Relaxed structures: Ag(111) on LiF(110) (rock salt structure)

The metal film is strained to fit the substrate, and the learned potential PET-MAD placed it. DFT then relaxed the substrate's upper half and the film's two nearest planes, with the rest of the film rigid.

The substrate's slab alone (42 F and 42 Li atoms), relaxed in r2SCAN+rVV10:
84
Lattice="2.8095 3.9732 0 -14.0475 7.9465 0 0 0 27.7419" pbc="T T F"
F -2.813 1.988 5.5
F -0.003 1.988 5.5
F -8.432 5.961 5.5
F -5.622 5.961 5.5
F -2.813 5.961 5.5
F -11.241 9.934 5.5
F -8.432 9.934 5.5
Li -5.62 3.967 5.62
Li -2.81 3.967 5.62
Li -0.001 3.967 5.62
Li -11.239 7.94 5.62
Li -8.429 7.94 5.62
Li -5.62 7.94 5.62
Li -11.239 11.913 5.62
Li -1.409 1.984 6.802
Li 1.401 1.984 6.802
Li -9.837 5.958 6.802
Li -7.028 5.958 6.802
Li -4.218 5.957 6.802
Li -1.409 5.957 6.802
Li -9.837 9.931 6.802
F -7.026 3.974 6.854
F -4.217 3.974 6.854
F -1.407 3.974 6.854
F 1.402 3.974 6.854
F -12.645 7.948 6.854
F -9.836 7.948 6.854
F -7.026 7.948 6.854
Li 0 0 8.313
F -2.809 1.987 8.313
F 0 1.987 8.313
Li -5.619 3.973 8.313
Li -2.809 3.973 8.313
Li 0 3.973 8.313
F -8.428 5.96 8.313
F -5.619 5.96 8.313
F -2.809 5.96 8.313
Li -11.238 7.947 8.313
Li -8.428 7.947 8.313
Li -5.619 7.947 8.313
F -11.238 9.933 8.313
F -8.428 9.933 8.313
Li -1.407 1.987 9.657
Li 1.403 1.987 9.657
F -4.216 3.973 9.681
F -1.406 3.973 9.681
F 1.403 3.973 9.681
Li -9.835 5.96 9.657
Li -7.026 5.96 9.657
Li -4.216 5.96 9.657
Li -1.406 5.96 9.657
F -12.644 7.947 9.681
F -9.835 7.947 9.681
F -7.025 7.947 9.681
F -4.216 7.946 9.681
Li -9.835 9.933 9.657
F -2.812 1.987 11.12
F -0.003 1.986 11.12
F -8.431 5.96 11.12
F -5.622 5.96 11.12
F -2.812 5.96 11.12
F -11.241 9.933 11.12
F -8.431 9.933 11.12
Li -5.622 3.973 11.184
Li -2.812 3.973 11.184
Li -0.003 3.973 11.184
Li 2.807 3.973 11.184
Li -11.241 7.946 11.184
Li -8.431 7.946 11.184
Li -5.622 7.946 11.184
Li -1.408 1.986 12.353
Li 1.402 1.986 12.353
Li -9.836 5.959 12.353
Li -7.027 5.959 12.353
Li -4.217 5.959 12.353
Li -1.408 5.959 12.353
Li -9.836 9.933 12.353
F -4.218 3.973 12.469
F -1.408 3.973 12.469
F 1.401 3.973 12.469
F -12.646 7.946 12.469
F -9.837 7.946 12.469
F -7.027 7.946 12.469
F -4.218 7.946 12.469

The strained film alone (44 Ag atoms), relaxed in r2SCAN+rVV10:
44
Lattice="2.8095 3.9732 0 -14.0475 7.9465 0 0 0 27.7419" pbc="T T F"
Ag -0.491 2.311 14.814
Ag -5.343 3.033 14.814
Ag 2.063 3.395 14.814
Ag -2.789 4.117 14.814
Ag -7.642 4.839 14.814
Ag -0.235 5.201 14.814
Ag -5.088 5.923 14.814
Ag -9.941 6.645 14.814
Ag -7.387 7.729 14.814
Ag -12.24 8.451 14.814
Ag -9.685 9.535 14.814
Ag 0.172 0.814 17.169
Ag -2.126 2.62 17.169
Ag 0.428 3.704 17.169
Ag -4.425 4.426 17.169
Ag -1.871 5.51 17.169
Ag -6.724 6.232 17.169
Ag -11.576 6.955 17.169
Ag -4.17 7.316 17.169
Ag -9.022 8.039 17.169
Ag -6.468 9.122 17.169
Ag -11.321 9.845 17.169
Ag -1.486 1.13 19.499
Ag 1.068 2.214 19.499
Ag -3.785 2.936 19.499
Ag -1.231 4.02 19.499
Ag -6.083 4.742 19.499
Ag -3.529 5.826 19.499
Ag -8.382 6.548 19.499
Ag -5.828 7.632 19.499
Ag -10.681 8.354 19.499
Ag -8.127 9.438 19.499
Ag -10.425 11.244 19.499
Ag -0.549 2.455 21.852
Ag -5.402 3.177 21.852
Ag 2.005 3.538 21.852
Ag -2.848 4.261 21.852
Ag -7.701 4.983 21.852
Ag -0.294 5.344 21.852
Ag -5.147 6.067 21.852
Ag -9.999 6.789 21.852
Ag -7.445 7.873 21.852
Ag -12.298 8.595 21.852
Ag -9.744 9.679 21.852
